Relaxed structures from a DFT study of one In atom on free-standing monolayer 1H-TaS2 with one S vacancy in the upper face

They can include metastable forms and reference structures, such as a clean host or a free molecule. Learned potentials proposed many of the starting structures, and made any amorphous part.

A slab (InS31Ta16), relaxed in rev-vdW-DF2:
48
Lattice="13.3021 0 0 -6.6511 11.52 0 0 0 17" pbc="T T F"
S 9.897 0.003 6.146
S 11.596 2.948 6.146
S 1.67 2.957 6.138
S -4.957 8.595 6.133
S 4.925 8.596 6.137
S -3.27 11.516 6.134
S 4.992 2.914 6.207
S 8.264 2.909 6.203
S 6.624 5.74 6.207
S -0.011 5.762 6.204
S -1.677 8.649 6.197
S 1.656 8.649 6.204
S 6.635 0.02 6.254
S 3.314 5.767 6.266
S 9.951 5.765 6.254
S 13.266 0.021 6.739
Ta 1.868 1.099 7.649
Ta 6.634 9.352 7.648
Ta 11.382 1.109 7.701
Ta -0.022 3.834 7.746
Ta -3.339 9.608 7.726
Ta 3.32 9.622 7.746
Ta 4.957 1.025 7.778
Ta 8.32 1.028 7.784
Ta 3.337 3.804 7.794
Ta 9.921 3.801 7.784
Ta 6.63 3.852 7.798
Ta -1.648 6.741 7.775
Ta 1.615 6.748 7.786
Ta 5.025 6.729 7.794
Ta 8.242 6.716 7.778
Ta -0.011 9.577 7.775
S 6.63 0.013 9.313
S 1.598 2.846 9.332
S -1.651 2.876 9.345
S -0.02 5.737 9.341
S 3.306 5.772 9.326
S 9.955 5.772 9.313
S -5.001 8.693 9.332
S -1.707 8.666 9.33
S 1.673 8.669 9.342
S 4.985 8.713 9.332
S -3.377 11.505 9.331
S 3.335 11.512 9.344
S 4.978 2.897 9.38
S 8.282 2.899 9.378
S 6.632 5.761 9.379
In -5.882 11.079 10.867

A slab (InS31Ta16), relaxed in rev-vdW-DF2:
48
Lattice="13.3021 0 0 -6.6511 11.52 0 0 0 17" pbc="T T F"
S -1.69 2.931 6.115
S 1.68 2.931 6.112
S -4.931 8.572 6.086
S 4.927 8.572 6.085
S -3.267 11.507 6.103
S 3.261 11.509 6.107
S 6.649 0.006 6.224
S 5.009 2.889 6.171
S 8.281 2.889 6.171
S -0.001 5.742 6.167
S 3.325 5.744 6.219
S 6.645 5.718 6.161
S 9.972 5.746 6.218
S -1.663 8.633 6.162
S 1.663 8.632 6.163
S -0.006 0.018 6.713
Ta 6.652 9.336 7.566
Ta 1.9 1.086 7.656
Ta 11.398 1.091 7.663
Ta -0.001 3.822 7.717
Ta -1.63 6.727 7.741
Ta 1.631 6.729 7.743
Ta 5.039 6.699 7.739
Ta 8.259 6.693 7.737
Ta -3.318 9.606 7.694
Ta 0.004 9.565 7.741
Ta 3.324 9.608 7.696
Ta 4.963 1.004 7.752
Ta 8.337 1.006 7.753
Ta 3.352 3.784 7.754
Ta 6.645 3.838 7.76
Ta 9.938 3.784 7.752
S -1.635 2.857 9.31
S 1.624 2.851 9.309
S 4.995 2.881 9.343
S 8.296 2.881 9.343
S -0.002 5.726 9.308
S 6.646 5.746 9.337
S 3.326 5.758 9.28
S 9.971 5.759 9.277
S -4.995 8.685 9.27
S -1.692 8.651 9.296
S 1.692 8.651 9.299
S 4.995 8.687 9.275
S -3.368 11.485 9.309
S -0.003 11.516 9.282
S 3.36 11.487 9.313
In 6.655 10.505 10.915

A slab (InS31Ta16), relaxed in rev-vdW-DF2:
48
Lattice="13.3021 0 0 -6.6511 11.52 0 0 0 17" pbc="T T F"
S -1.688 2.934 5.834
S 1.667 2.939 5.835
S -4.956 8.605 5.832
S 4.945 8.605 5.831
S -3.285 11.513 5.831
S 3.273 11.513 5.836
S 6.642 0.007 5.941
S 5.002 2.907 5.874
S 8.286 2.904 5.887
S 6.641 5.737 5.875
S -0.002 5.751 5.889
S 3.323 5.763 5.939
S 9.969 5.764 5.932
S -1.673 8.643 5.885
S 1.672 8.642 5.884
S 0.001 0.002 6.524
Ta 8.334 1.01 7.444
Ta 1.915 1.116 7.399
Ta 11.396 1.117 7.391
Ta -0.009 3.84 7.445
Ta 6.651 9.309 7.392
Ta -3.321 9.605 7.437
Ta 0.006 9.553 7.45
Ta 3.325 9.602 7.436
Ta 4.95 1.027 7.452
Ta 3.35 3.799 7.465
Ta 6.638 3.845 7.459
Ta 9.949 3.812 7.462
Ta -1.632 6.733 7.462
Ta 1.628 6.74 7.468
Ta 5.039 6.718 7.462
Ta 8.254 6.711 7.46
S 6.639 0.005 8.986
S -1.644 2.88 9.034
S 1.627 2.881 9.038
S 8.295 2.906 9.05
S -0.003 5.738 9.032
S -3.331 5.767 8.997
S 3.321 5.764 8.998
S -4.984 8.669 9.027
S -1.682 8.654 9.022
S 1.68 8.655 9.03
S 4.975 8.671 9.031
S -3.347 11.507 9.03
S 3.347 11.505 9.033
S 4.993 2.897 9.052
S 6.642 5.747 9.051
In 8.202 0.932 11.169

A slab (InS31Ta16), relaxed in rev-vdW-DF2:
48
Lattice="13.3021 0 0 -6.6511 11.52 0 0 0 17" pbc="T T F"
S 1.662 2.926 6.145
S 11.589 2.937 6.144
S 4.919 8.578 6.138
S 8.338 8.576 6.14
S -3.286 11.499 6.145
S 3.233 11.498 6.141
S 4.992 2.89 6.206
S 8.266 2.893 6.211
S -0.024 5.742 6.205
S 6.633 5.721 6.21
S -1.689 8.628 6.207
S 1.645 8.627 6.201
S 3.312 5.745 6.259
S 9.949 5.748 6.268
S -0.021 11.519 6.257
S 13.292 0.002 6.744
Ta 1.885 1.083 7.698
Ta 11.397 1.086 7.66
Ta -0.013 3.816 7.749
Ta 6.642 9.333 7.653
Ta -3.346 9.599 7.749
Ta 3.307 9.592 7.732
Ta 4.947 1.004 7.785
Ta 8.311 1.005 7.782
Ta 3.335 3.781 7.788
Ta 6.625 3.83 7.8
Ta 9.922 3.784 7.797
Ta -1.649 6.722 7.787
Ta 1.612 6.722 7.781
Ta 5.024 6.703 7.783
Ta 8.238 6.704 7.796
Ta -0.016 9.556 7.778
S 11.662 2.833 9.336
S 1.607 2.85 9.346
S -0.018 5.716 9.346
S 3.307 5.751 9.318
S 9.957 5.753 9.328
S -1.707 8.647 9.343
S 1.674 8.645 9.335
S 4.965 8.675 9.338
S 8.283 8.69 9.333
S -3.374 11.49 9.345
S -0.019 11.512 9.316
S 3.335 11.487 9.339
S 4.975 2.877 9.38
S 8.28 2.878 9.381
S 6.628 5.739 9.382
In 5.857 11.065 10.862

A slab (InS31Ta16), relaxed in rev-vdW-DF2:
48
Lattice="13.3021 0 0 -6.6511 11.52 0 0 0 17" pbc="T T F"
In 11.911 0.806 5.937
S 1.666 2.917 7.843
S -4.959 8.612 7.847
S 4.957 8.619 7.843
S -3.288 11.509 7.848
S 6.652 0.009 7.93
S -1.679 2.919 7.862
S 5.004 2.895 7.869
S 8.291 2.893 7.874
S 0.004 5.744 7.89
S 6.646 5.739 7.869
S 3.332 5.756 7.927
S 9.969 5.754 7.93
S -1.669 8.643 7.895
S 1.678 8.644 7.89
S 3.284 11.515 7.862
S 13.297 0.003 8.528
Ta 1.919 1.096 9.437
Ta 6.662 9.31 9.435
Ta 4.966 1.016 9.461
Ta 8.332 1.014 9.47
Ta 11.393 1.102 9.503
Ta 0.007 3.836 9.454
Ta 3.347 3.788 9.456
Ta 6.65 3.841 9.451
Ta 9.938 3.798 9.47
Ta -1.638 6.723 9.464
Ta 1.64 6.733 9.463
Ta 5.043 6.727 9.456
Ta 8.254 6.711 9.461
Ta -3.323 9.599 9.452
Ta 0.009 9.577 9.464
Ta 3.332 9.595 9.454
S 6.646 0.006 10.996
S 1.639 2.885 11.05
S 5.003 2.896 11.04
S 8.29 2.893 11.045
S 0.003 5.74 11.029
S 6.645 5.74 11.04
S 3.332 5.756 10.987
S 9.969 5.761 10.996
S -1.673 8.646 11.025
S 1.682 8.647 11.028
S -4.971 8.65 11.047
S 4.973 8.659 11.049
S -3.326 11.499 11.048
S -1.646 2.905 11.063
S 3.312 11.492 11.063

A slab (InS31Ta16), relaxed in rev-vdW-DF2:
48
Lattice="13.3021 0 0 -6.6511 11.52 0 0 0 17" pbc="T T F"
In -5.382 10.787 5.958
S 3.337 0.006 7.831
S 9.906 0.006 7.828
S 1.64 2.923 7.829
S 4.978 2.911 7.849
S 8.263 2.909 7.85
S 11.599 2.938 7.828
S 6.619 5.754 7.849
S 4.939 8.639 7.83
S 8.314 8.627 7.832
S 6.62 0.027 7.909
S -0.027 5.759 7.869
S 3.303 5.773 7.907
S 9.937 5.773 7.909
S -1.697 8.66 7.876
S 1.65 8.663 7.87
S 13.269 0.019 8.538
Ta 4.943 1.033 9.447
Ta 8.31 1.031 9.441
Ta 11.347 1.128 9.421
Ta -0.032 3.847 9.431
Ta 3.327 3.807 9.439
Ta 9.913 3.807 9.441
Ta 6.621 3.857 9.431
Ta -1.663 6.736 9.444
Ta 1.614 6.748 9.442
Ta 5.018 6.735 9.439
Ta 8.228 6.722 9.447
Ta -3.338 9.607 9.441
Ta -0.014 9.592 9.444
Ta 3.304 9.625 9.431
Ta 1.883 1.133 9.452
Ta 6.611 9.323 9.453
S 6.621 0.025 10.974
S -1.674 2.909 11.031
S 1.612 2.916 11.042
S 4.976 2.913 11.024
S 8.262 2.91 11.024
S -0.024 5.756 11.009
S 3.303 5.773 10.97
S 6.617 5.754 11.024
S 9.941 5.773 10.974
S -4.991 8.665 11.03
S -1.697 8.66 11.005
S 1.654 8.663 11.009
S 4.932 8.666 11.043
S -3.349 11.51 11.03
S 3.294 11.516 11.031

A slab (InS31Ta16), relaxed in rev-vdW-DF2:
48
Lattice="13.3021 0 0 -6.6511 11.52 0 0 0 17" pbc="T T F"
In 5.34 10.777 5.959
S 1.66 2.915 7.829
S 4.994 2.89 7.846
S 8.281 2.892 7.85
S 11.618 2.906 7.828
S 6.639 5.733 7.849
S 4.951 8.609 7.829
S 8.325 8.616 7.832
S -3.296 11.504 7.831
S 3.271 11.511 7.828
S 6.641 0.007 7.908
S -0.005 5.74 7.871
S 3.327 5.751 7.911
S 9.961 5.755 7.904
S -1.68 8.643 7.874
S 1.667 8.641 7.87
S 13.293 -0.001 8.54
Ta 4.956 1.014 9.441
Ta 8.319 1.016 9.447
Ta 1.918 1.102 9.424
Ta 11.383 1.117 9.448
Ta -0.011 3.825 9.431
Ta 3.348 3.783 9.442
Ta 6.636 3.835 9.43
Ta 9.933 3.791 9.438
Ta -1.647 6.721 9.441
Ta 1.635 6.726 9.445
Ta 5.04 6.708 9.447
Ta 8.249 6.709 9.438
Ta -3.331 9.595 9.434
Ta -0.002 9.575 9.443
Ta 3.312 9.598 9.437
Ta 6.662 9.302 9.452
S 6.639 0.005 10.974
S -1.658 2.897 11.039
S 1.629 2.887 11.033
S 4.996 2.89 11.026
S 8.283 2.894 11.022
S -0.009 5.737 11.006
S 6.642 5.734 11.023
S 3.323 5.752 10.973
S 9.961 5.754 10.971
S -4.97 8.64 11.041
S -1.681 8.641 11.005
S 1.669 8.643 11.008
S 4.952 8.65 11.03
S -3.332 11.494 11.032
S 3.308 11.495 11.026

A slab (InS31Ta16), relaxed in rev-vdW-DF2:
48
Lattice="13.3021 0 0 -6.6511 11.52 0 0 0 17" pbc="T T F"
S -1.597 2.89 5.939
S 3.361 11.477 5.939
S 1.688 2.869 5.953
S 5.052 2.88 5.962
S 8.339 2.878 5.958
S -3.285 5.746 6.006
S 0.052 5.725 5.973
S 3.38 5.741 6.015
S 6.693 5.724 5.962
S -4.922 8.634 5.954
S -1.625 8.63 5.975
S 1.73 8.632 5.973
S 5.021 8.642 5.952
S -3.276 11.484 5.953
S 0.044 11.51 6.006
Ta 5.015 1 7.541
Ta 8.379 1 7.533
Ta 11.441 1.087 7.498
Ta 0.056 3.821 7.548
Ta 3.397 3.773 7.546
Ta 9.986 3.783 7.533
Ta -1.589 6.709 7.537
Ta 1.688 6.718 7.539
Ta 5.092 6.711 7.546
Ta 8.302 6.696 7.541
Ta -3.274 9.583 7.549
Ta 0.057 9.561 7.537
Ta 3.381 9.58 7.547
Ta 1.97 1.08 7.565
Ta 6.699 3.825 7.552
Ta 6.71 9.293 7.564
S -6.608 11.508 8.469
S -1.631 2.904 9.14
S 5.053 2.879 9.133
S 8.34 2.877 9.129
S -3.284 5.74 9.072
S 0.052 5.729 9.111
S 3.38 5.741 9.075
S 6.694 5.723 9.134
S -1.62 8.628 9.107
S 1.727 8.629 9.111
S 0.05 11.513 9.072
S 3.331 11.499 9.14
S 1.714 2.902 9.158
S -4.911 8.598 9.154
S 5.006 8.604 9.158
S -3.239 11.493 9.155
In 11.963 0.784 11.061
